Relaxed structures from a DFT study of P on N's site at the threading mixed (a+c) dislocation in GaN (P63mc)

They can include metastable forms and reference structures, such as a clean host or a free molecule. Learned potentials proposed many of the starting structures, and made any amorphous part.

The defect in the dipole's cell (Ga336N335P), relaxed in r2SCAN:
672
Lattice="19.2073 -19.3712 2.4399 18.9034 19.3712 -3.2153 0 0 10.3674" pbc="T T T"
N 21.72 9.215 -1.769
N 16.981 11.984 -1.826
N 23.351 11.996 -1.785
N 20.191 11.98 -1.737
N 15.517 14.83 -1.748
N 18.762 14.763 -1.625
N 21.945 14.762 -1.619
Ga 28.042 7.452 -1.521
Ga 13.695 10.147 -1.507
Ga 15.304 7.278 -1.358
Ga 26.456 10.165 -1.375
N 20.643 17.537 -1.412
N 17.462 17.569 -1.417
Ga 15.371 12.937 -1.256
Ga 24.912 7.43 -1.209
Ga 16.912 10.108 -1.243
Ga 23.308 10.16 -1.175
Ga 24.95 12.917 -1.179
Ga 26.611 4.727 -1.146
Ga 18.553 7.344 -1.128
Ga 21.759 7.389 -1.084
Ga 20.128 10.13 -1.132
Ga 18.6 12.894 -1.096
Ga 21.793 12.907 -1.073
Ga 23.498 4.656 -0.95
Ga 17.189 15.695 -0.966
Ga 20.327 4.612 -0.915
Ga 20.387 15.673 -0.915
Ga 28.585 2.098 -0.82
Ga 25.433 1.933 -0.723
Ga 19.094 18.45 -0.694
Ga 35.346 0.965 -0.622
Ga 32.212 1.246 -0.625
Ga 19.125 1.824 -0.631
Ga 22.28 1.872 -0.649
Ga 30.3 -0.497 -0.527
Ga 24.18 -0.877 -0.358
Ga 27.304 -0.772 -0.393
N 32.565 4.776 -0.398
N 7.085 4.647 -0.269
Ga 12.845 0.538 -0.124
Ga 34.168 3.777 -0.128
N 10.358 4.578 -0.096
Ga 9.883 0.843 0.039
Ga 6.738 0.915 0.049
N 8.868 7.406 -0.045
Ga 3.577 0.922 0.062
N 10.537 10.227 0.138
N 31.337 -4.389 0.219
Ga 29.428 -3.539 0.186
N 29.548 4.809 0.241
N 12.124 7.32 0.248
Ga 16.779 -3.801 0.308
Ga 5.449 3.699 0.272
Ga 8.657 3.667 0.343
N 13.728 4.399 0.426
N 27.979 7.477 0.418
Ga 7.214 6.476 0.465
N 13.748 10.14 0.463
Ga 11.929 3.573 0.572
N 15.338 7.263 0.613
N 26.41 10.188 0.568
N 12.201 -4.773 0.722
Ga 31.182 4.083 0.686
Ga 10.429 6.415 0.66
N 24.888 7.425 0.736
N 16.934 10.109 0.722
N 15.413 12.955 0.714
Ga 15.394 -6.591 0.825
Ga 31.302 -6.285 0.802
N 26.581 4.704 0.795
N 18.569 7.324 0.834
N 20.126 10.132 0.824
N 23.284 10.17 0.774
N 24.906 12.95 0.769
N 10.646 -7.437 0.878
N 17.122 4.496 0.93
Ga 29.606 6.612 0.865
N 21.758 7.377 0.869
Ga 12.089 9.199 0.906
N 18.601 12.913 0.863
N 21.768 12.93 0.88
N 33.472 -1.661 1.015
N 20.351 4.581 1.043
N 23.505 4.634 0.999
Ga 13.678 6.282 1.043
N 17.21 15.731 0.991
N 20.364 15.708 1.039
N 28.629 2.03 1.128
Ga 28.022 9.278 1.052
N 7.558 -7.385 1.235
Ga 13.842 -4.062 1.181
N 25.454 1.904 1.233
Ga 15.303 9.144 1.224
Ga 13.767 11.981 1.152
Ga 12.277 -6.585 1.329
N 9.23 -4.665 1.267
Ga 33.137 -3.544 1.284
N 35.364 1.019 1.337
N 32.243 1.335 1.314
N 15.996 1.639 1.349
N 19.149 1.78 1.327
N 22.305 1.841 1.307
Ga 26.5 6.545 1.3
Ga 24.884 9.254 1.338
N 19.061 18.494 1.26
N 30.274 -0.489 1.396
Ga 28.185 3.857 1.378
Ga 16.96 6.387 1.417
Ga 18.527 9.189 1.425
Ga 16.975 11.964 1.394
Ga 23.355 11.993 1.449
Ga 10.696 -9.24 1.491
N 6.172 -4.606 1.502
N 27.274 -0.779 1.545
Ga 23.369 6.488 1.513
Ga 21.727 9.225 1.462
Ga 20.183 11.972 1.491
Ga 15.574 14.792 1.476
N 11.199 -1.985 1.563
N 21.046 -0.96 1.642
N 24.187 -0.907 1.595
Ga 15.585 3.512 1.583
Ga 20.192 6.448 1.552
Ga 18.761 14.742 1.598
Ga 21.934 14.747 1.611
N 8.063 -1.847 1.689
N 14.751 -1.366 1.699
N 17.88 -1.056 1.713
Ga 18.799 3.65 1.741
Ga 25.118 3.757 1.66
Ga 9.17 -6.504 1.778
Ga 10.833 -3.823 1.849
N 4.906 -1.829 1.771
Ga 35.139 -0.865 1.762
N 12.825 0.57 1.805
Ga 21.984 3.704 1.757
N 34.142 3.863 1.806
Ga 17.452 17.537 1.81
Ga 20.621 17.515 1.815
N 22.973 -3.705 1.914
N 26.115 -3.648 1.915
Ga 32.088 -0.588 1.88
Ga 27.111 1.09 1.945
N 19.842 -3.749 2.004
N 3.602 0.945 2.017
N 6.762 0.943 2.003
N 9.897 0.885 1.99
Ga 23.938 0.966 2.016
Ga 30.357 1.502 1.994
N 23.073 -14.724 2.13
Ga 7.776 -3.706 2.139
N 29.237 -3.43 2.059
Ga 17.652 0.831 2.097
Ga 20.782 0.914 2.063
Ga 33.855 2.006 2.119
N 19.903 -14.724 2.194
N 21.61 -6.491 2.176
N 24.803 -6.459 2.156
N 16.754 -3.884 2.244
Ga 28.938 -1.572 2.217
Ga 14.646 0.577 2.248
N 5.474 3.724 2.23
N 21.63 -11.983 2.271
N 24.83 -11.967 2.259
N 23.265 -9.229 2.257
N 26.487 -9.196 2.328
N 28.053 -6.399 2.31
Ga 4.648 -3.689 2.266
Ga 25.817 -1.766 2.32
N 8.688 3.702 2.306
N 16.784 -14.662 2.38
N 18.474 -11.974 2.428
N 20.089 -9.252 2.353
N 18.464 -6.543 2.362
Ga 19.526 -1.884 2.425
Ga 22.672 -1.834 2.354
Ga 12.873 -1.4 2.405
Ga 9.707 -1.001 2.39
N 7.237 6.495 2.426
Ga 19.618 -18.453 2.537
Ga 16.375 -2.038 2.526
Ga 3.358 -0.921 2.503
Ga 6.528 -0.927 2.46
N 11.96 3.598 2.53
N 31.059 3.769 2.5
N 16.934 -9.262 2.611
Ga 24.592 -4.582 2.629
Ga 27.784 -4.483 2.649
N 10.464 6.431 2.627
Ga 21.48 -15.684 2.731
N 15.334 -11.942 2.742
Ga 21.451 -4.626 2.67
Ga 11.561 1.701 2.722
Ga 2.051 1.847 2.743
Ga 8.387 1.821 2.735
Ga 5.218 1.854 2.721
Ga 18.339 -15.681 2.839
Ga 23.226 -7.375 2.832
N 15.336 -6.563 2.764
N 31.413 -6.317 2.792
Ga 18.367 -4.689 2.846
N 29.544 6.55 2.802
Ga 20.062 -12.923 2.941
Ga 23.224 -12.907 2.857
Ga 21.693 -10.157 2.935
Ga 24.873 -10.124 2.915
Ga 20.078 -7.416 2.941
Ga 26.438 -7.322 2.896
Ga 32.672 4.679 2.851
N 12.126 9.189 2.878
N 13.787 -9.242 3.002
N 13.722 -3.779 2.999
Ga 7.103 4.619 2.952
N 13.737 6.289 3.021
N 27.973 9.249 2.992
Ga 18.549 -10.169 3.112
Ga 28.091 -10.1 3.055
Ga 10.36 4.532 3.116
N 13.807 11.959 3.118
Ga 16.938 -12.891 3.172
N 12.205 -11.895 3.186
Ga 16.962 -7.447 3.226
Ga 29.699 -7.244 3.186
N 33.258 -3.515 3.24
N 26.446 6.5 3.242
Ga 8.854 7.388 3.17
N 15.345 9.128 3.194
N 12.215 -6.527 3.268
Ga 15.309 -4.726 3.322
N 28.088 3.764 3.317
N 24.858 9.237 3.284
Ga 10.5 10.206 3.341
Ga 15.411 -10.15 3.439
N 10.64 -9.206 3.432
N 16.991 6.362 3.382
N 18.548 9.18 3.384
N 21.724 9.213 3.414
N 17.008 11.966 3.357
N 20.202 11.975 3.446
N 23.355 11.995 3.398
N 15.639 14.814 3.438
N 15.534 3.516 3.525
Ga 29.694 4.756 3.484
N 20.186 6.422 3.508
N 23.337 6.455 3.462
Ga 12.081 7.291 3.457
Ga 13.829 -12.808 3.58
N 25.055 3.704 3.606
N 18.801 14.758 3.557
N 21.959 14.76 3.564
Ga 13.838 -7.448 3.664
N 9.11 -6.461 3.721
Ga 31.797 -4.646 3.695
N 35.12 -0.82 3.718
N 18.763 3.616 3.699
N 21.937 3.66 3.711
Ga 13.759 4.411 3.659
Ga 28.042 7.455 3.662
Ga 13.722 10.099 3.688
N 10.737 -3.738 3.784
N 32.075 -0.579 3.82
Ga 15.312 7.262 3.828
Ga 26.457 10.166 3.808
N 20.65 17.537 3.772
N 17.477 17.567 3.769
Ga 12.267 -10.108 3.859
N 27.051 1.036 3.905
N 30.294 1.397 3.932
Ga 16.922 10.096 3.941
Ga 15.402 12.922 3.92
Ga 12.35 -4.728 3.968
N 17.605 0.788 4.046
N 20.732 0.863 4.016
N 23.88 0.913 3.973
Ga 26.611 4.731 4.036
Ga 24.913 7.431 3.975
Ga 23.31 10.16 4.009
Ga 24.952 12.918 4.004
Ga 10.712 -7.417 4.123
N 7.711 -3.656 4.084
N 33.854 2.087 4.067
Ga 17.083 4.544 4.146
Ga 18.557 7.339 4.056
Ga 21.76 7.389 4.1
Ga 20.132 10.127 4.052
Ga 18.614 12.891 4.087
Ga 21.798 12.907 4.11
N 4.601 -3.648 4.216
N 28.882 -1.587 4.173
N 14.608 0.548 4.18
Ga 23.497 4.659 4.234
Ga 17.237 15.688 4.227
N 22.623 -1.887 4.309
N 25.775 -1.82 4.281
Ga 33.476 -1.723 4.259
N 12.819 -1.326 4.34
N 9.649 -0.948 4.349
Ga 20.328 4.611 4.269
Ga 20.405 15.672 4.27
N 19.476 -1.94 4.379
N 6.472 -0.88 4.415
Ga 28.583 2.118 4.361
N 19.639 -18.423 4.492
Ga 7.585 -7.385 4.476
Ga 9.261 -4.691 4.511
N 16.373 -2.118 4.476
N 3.312 -0.879 4.456
Ga 22.276 1.874 4.535
Ga 25.422 1.948 4.461
Ga 19.101 18.451 4.49
N 21.401 -4.67 4.621
N 24.564 -4.623 4.589
N 27.756 -4.54 4.623
Ga 35.349 0.97 4.561
Ga 32.216 1.265 4.561
Ga 15.975 1.714 4.572
Ga 19.124 1.823 4.553
N 21.498 -15.661 4.684
Ga 6.168 -4.621 4.738
Ga 30.292 -0.447 4.653
N 11.499 1.786 4.679
N 2.006 1.888 4.696
N 5.176 1.894 4.676
N 8.349 1.87 4.691
N 18.345 -15.647 4.788
N 23.234 -12.89 4.812
N 23.206 -7.392 4.787
N 18.29 -4.748 4.79
Ga 11.147 -2.073 4.797
Ga 24.165 -0.87 4.828
Ga 27.257 -0.717 4.783
N 32.571 4.781 4.788
N 20.056 -12.906 4.89
N 21.679 -10.155 4.886
N 24.881 -10.119 4.872
N 20.033 -7.436 4.887
N 26.45 -7.332 4.86
Ga 8.033 -1.881 4.916
Ga 14.724 -1.285 4.938
Ga 17.861 -0.995 4.936
Ga 21.024 -0.921 4.871
N 7.085 4.644 4.914
N 28.118 -10.101 5.021
Ga 29.157 -3.314 4.98
Ga 4.88 -1.851 4.999
N 16.91 -12.867 5.113
N 18.514 -10.168 5.057
Ga 22.953 -3.672 5.147
Ga 26.099 -3.611 5.149
Ga 12.845 0.537 5.059
Ga 34.17 3.779 5.058
N 10.359 4.575 5.087
N 8.866 7.397 5.138
Ga 18.099 -17.512 5.249
N 16.893 -7.477 5.169
N 29.752 -7.255 5.164
Ga 19.83 -3.711 5.238
Ga 9.883 0.842 5.222
Ga 3.577 0.921 5.246
Ga 6.738 0.915 5.233
N 15.19 -4.817 5.259
N 10.532 10.203 5.315
Ga 19.954 -14.76 5.428
Ga 23.108 -14.751 5.359
N 15.356 -10.165 5.379
Ga 21.609 -6.465 5.407
Ga 24.786 -6.432 5.379
N 29.547 4.814 5.423
N 12.125 7.313 5.432
N 13.763 -12.847 5.52
Ga 21.659 -11.994 5.504
Ga 24.839 -11.975 5.484
Ga 23.27 -9.218 5.487
Ga 26.475 -9.185 5.546
Ga 28.03 -6.353 5.536
N 31.852 -4.616 5.524
Ga 16.777 -3.801 5.492
Ga 5.448 3.698 5.456
Ga 8.657 3.666 5.527
Ga 16.858 -14.713 5.621
Ga 20.115 -9.244 5.589
N 13.763 -7.483 5.603
Ga 18.486 -6.515 5.602
N 13.731 4.395 5.611
Ga 7.212 6.471 5.649
N 27.979 7.479 5.602
Ga 18.525 -11.992 5.667
N 13.753 10.126 5.66
N 12.205 -10.136 5.798
Ga 11.929 3.572 5.756
Ga 10.429 6.411 5.844
N 15.341 7.258 5.8
N 26.41 10.188 5.752
Ga 16.982 -9.273 5.853
N 12.201 -4.772 5.906
Ga 31.182 4.093 5.862
N 24.888 7.426 5.92
N 16.936 10.103 5.907
N 15.414 12.939 5.891
Ga 15.4 -11.978 5.983
Ga 15.394 -6.59 6.009
N 26.579 4.707 5.977
Ga 29.606 6.616 6.049
N 18.571 7.322 6.018
N 20.127 10.131 6.008
N 23.285 10.17 5.958
N 18.601 12.91 6.047
N 24.905 12.95 5.952
N 10.646 -7.436 6.062
Ga 31.399 -6.387 6.05
N 17.123 4.494 6.116
N 21.759 7.377 6.054
Ga 12.09 9.192 6.089
N 21.768 12.93 6.063
Ga 13.845 -9.272 6.246
N 33.486 -1.686 6.217
N 20.352 4.579 6.228
N 23.506 4.632 6.184
Ga 13.678 6.28 6.227
Ga 28.022 9.28 6.236
N 17.203 15.722 6.188
N 20.363 15.707 6.225
N 28.63 2.041 6.308
Ga 13.754 11.989 6.333
Ga 12.275 -11.933 6.429
N 7.559 -7.385 6.418
Ga 13.842 -4.062 6.365
N 25.458 1.9 6.418
Ga 15.303 9.142 6.411
N 19.061 18.493 6.444
Ga 12.278 -6.584 6.513
N 9.232 -4.665 6.451
Ga 33.249 -3.605 6.49
N 35.375 1.016 6.519
N 32.265 1.342 6.497
N 15.997 1.638 6.533
N 19.151 1.779 6.511
N 22.309 1.838 6.492
Ga 26.499 6.546 6.484
Ga 24.884 9.255 6.522
N 30.272 -0.409 6.57
Ga 28.181 3.862 6.563
Ga 16.961 6.385 6.602
Ga 18.528 9.187 6.608
Ga 21.727 9.224 6.646
Ga 16.971 11.961 6.574
Ga 23.355 11.993 6.633
Ga 10.696 -9.239 6.674
N 6.177 -4.606 6.685
N 11.2 -1.984 6.747
N 27.298 -0.791 6.729
Ga 20.193 6.447 6.736
Ga 23.369 6.487 6.697
Ga 20.182 11.971 6.674
Ga 15.551 14.775 6.651
N 21.051 -0.962 6.827
N 24.202 -0.914 6.781
Ga 15.583 3.512 6.765
Ga 25.119 3.755 6.846
Ga 18.757 14.738 6.783
Ga 21.932 14.746 6.796
N 8.064 -1.847 6.872
N 14.752 -1.366 6.883
N 17.883 -1.057 6.897
Ga 35.148 -0.869 6.944
Ga 18.799 3.649 6.925
Ga 21.985 3.702 6.942
Ga 9.171 -6.503 6.962
Ga 10.834 -3.822 7.033
N 4.909 -1.829 6.954
Ga 32.089 -0.588 7.049
N 12.826 0.57 6.989
N 34.146 3.862 6.992
Ga 17.451 17.533 6.991
Ga 20.621 17.514 6.999
N 22.986 -3.707 7.101
N 26.165 -3.669 7.113
Ga 27.122 1.095 7.134
N 18.056 -17.46 7.203
N 19.847 -3.75 7.188
P 29.747 -3.622 7.171
N 3.605 0.946 7.201
N 6.763 0.943 7.187
N 9.898 0.885 7.174
Ga 20.785 0.913 7.247
Ga 23.943 0.962 7.203
Ga 30.381 1.547 7.189
N 23.073 -14.726 7.313
N 24.798 -6.465 7.337
Ga 7.778 -3.706 7.322
Ga 17.653 0.831 7.281
Ga 33.87 2.004 7.306
N 19.903 -14.724 7.378
N 24.826 -11.974 7.442
N 23.263 -9.231 7.441
N 21.609 -6.491 7.358
N 16.756 -3.884 7.428
Ga 14.646 0.577 7.431
N 5.475 3.724 7.414
N 21.629 -11.984 7.454
N 20.088 -9.252 7.536
N 26.479 -9.218 7.507
N 18.464 -6.542 7.545
N 28.026 -6.448 7.502
Ga 4.654 -3.688 7.45
Ga 22.681 -1.835 7.541
Ga 25.838 -1.776 7.514
Ga 28.977 -1.486 7.463
N 8.688 3.703 7.49
N 16.785 -14.661 7.564
N 18.474 -11.973 7.611
Ga 19.53 -1.884 7.609
Ga 12.873 -1.4 7.589
Ga 9.708 -1 7.573
Ga 6.53 -0.927 7.644
N 7.236 6.493 7.609
Ga 19.619 -18.452 7.72
Ga 16.376 -2.038 7.71
Ga 3.362 -0.92 7.686
N 11.961 3.6 7.714
N 31.053 3.754 7.676
N 16.934 -9.261 7.795
Ga 24.609 -4.588 7.817
N 10.465 6.434 7.811
Ga 21.479 -15.685 7.914
N 15.335 -11.94 7.926
N 15.336 -6.563 7.947
Ga 21.458 -4.626 7.855
Ga 27.793 -4.553 7.949
Ga 11.562 1.702 7.906
Ga 2.054 1.847 7.927
Ga 8.388 1.821 7.918
Ga 5.219 1.854 7.905
Ga 18.34 -15.68 8.023
Ga 23.222 -12.911 8.041
Ga 23.221 -7.376 8.016
N 31.416 -6.391 8.013
Ga 18.37 -4.688 8.03
Ga 32.669 4.669 8.034
N 29.544 6.543 7.987
Ga 20.062 -12.923 8.125
Ga 21.691 -10.158 8.119
Ga 24.866 -10.135 8.098
Ga 20.078 -7.415 8.124
Ga 26.416 -7.354 8.077
Ga 7.103 4.619 8.136
N 12.12 9.198 8.063
Ga 28.087 -10.112 8.237
N 13.787 -9.241 8.186
N 13.723 -3.778 8.183
N 13.735 6.295 8.205
N 27.973 9.247 8.176
Ga 18.548 -10.168 8.296
Ga 10.361 4.534 8.3
N 13.743 12.052 8.304
Ga 16.938 -12.891 8.355
N 12.206 -11.893 8.37
Ga 16.962 -7.446 8.41
Ga 29.694 -7.281 8.369
N 26.445 6.497 8.427
Ga 8.852 7.386 8.354
N 15.324 9.158 8.38
N 12.215 -6.527 8.452
Ga 15.309 -4.725 8.506
N 33.252 -3.558 8.459
N 28.086 3.755 8.504
N 24.857 9.237 8.468
Ga 10.494 10.203 8.53
Ga 15.412 -10.148 8.623
N 10.639 -9.205 8.616
N 16.984 6.372 8.566
N 23.337 6.454 8.646
Ga 12.081 7.297 8.641
N 18.539 9.188 8.569
Ga 31.584 -4.523 8.677
N 15.533 3.519 8.708
Ga 29.691 4.749 8.671
N 20.183 6.424 8.692
Ga 13.831 -12.804 8.765
Ga 13.838 -7.448 8.847
N 25.057 3.697 8.791
Ga 13.759 4.415 8.843
N 9.11 -6.461 8.905
N 35.122 -0.823 8.898
N 18.761 3.619 8.883
N 21.937 3.659 8.895
Ga 12.268 -10.107 9.043
N 10.737 -3.738 8.967
N 32.078 -0.59 8.987
N 27.062 1.008 9.09
N 30.297 1.377 9.128
Ga 12.35 -4.728 9.152
N 17.606 0.788 9.23
N 20.733 0.863 9.2
N 23.884 0.908 9.157
Ga 10.712 -7.416 9.307
N 7.71 -3.655 9.268
N 33.85 2.082 9.255
Ga 17.08 4.549 9.328
N 4.6 -3.648 9.401
N 28.923 -1.697 9.425
Ga 33.477 -1.741 9.416
N 14.609 0.548 9.364
N 22.631 -1.888 9.494
N 25.79 -1.833 9.463
N 12.819 -1.326 9.524
N 9.649 -0.948 9.532
N 19.48 -1.94 9.563
N 3.312 -0.878 9.64
N 6.472 -0.879 9.599
N 19.645 -18.422 9.676
Ga 7.584 -7.384 9.66
Ga 9.261 -4.691 9.695
N 16.374 -2.117 9.659
N 21.411 -4.668 9.805
N 24.594 -4.622 9.772
Ga 15.976 1.715 9.755
N 21.499 -15.661 9.867
Ga 6.168 -4.621 9.923
N 27.854 -4.558 9.906
N 11.499 1.787 9.863
N 2.006 1.889 9.88
N 5.176 1.895 9.86
N 8.349 1.871 9.875
N 18.346 -15.647 9.972
N 23.233 -12.891 9.995
N 23.204 -7.391 9.971
N 26.431 -7.35 10.042
N 18.293 -4.747 9.974
Ga 11.148 -2.072 9.981
N 20.055 -12.905 10.074
N 21.678 -10.155 10.069
N 24.876 -10.124 10.057
N 20.033 -7.436 10.071
Ga 8.032 -1.881 10.1
Ga 14.725 -1.285 10.121
Ga 17.863 -0.995 10.12
Ga 21.029 -0.923 10.054
N 18.513 -10.167 10.24
N 28.113 -10.105 10.206
Ga 4.88 -1.851 10.183
N 16.909 -12.866 10.297
N 29.723 -7.279 10.343
Ga 22.971 -3.674 10.327
Ga 26.152 -3.615 10.337
Ga 18.105 -17.512 10.434
N 16.893 -7.478 10.353
N 15.191 -4.818 10.442
Ga 19.836 -3.711 10.421
Ga 23.108 -14.751 10.543
Ga 19.955 -14.759 10.612
N 15.354 -10.168 10.564
Ga 21.609 -6.464 10.591
Ga 24.784 -6.431 10.564
N 13.76 -12.854 10.705
Ga 21.659 -11.994 10.687
Ga 24.837 -11.978 10.669
Ga 23.269 -9.218 10.671
Ga 26.468 -9.194 10.734
Ga 28.01 -6.39 10.714
Ga 16.86 -14.712 10.805
Ga 20.114 -9.243 10.773
N 13.763 -7.484 10.787
Ga 18.485 -6.515 10.786
Ga 18.525 -11.992 10.851
N 12.204 -10.139 10.982
Ga 16.98 -9.274 11.037
Ga 15.398 -11.982 11.168
Ga 13.844 -9.273 11.43
Ga 12.274 -11.936 11.613
N 18.054 -17.462 12.387
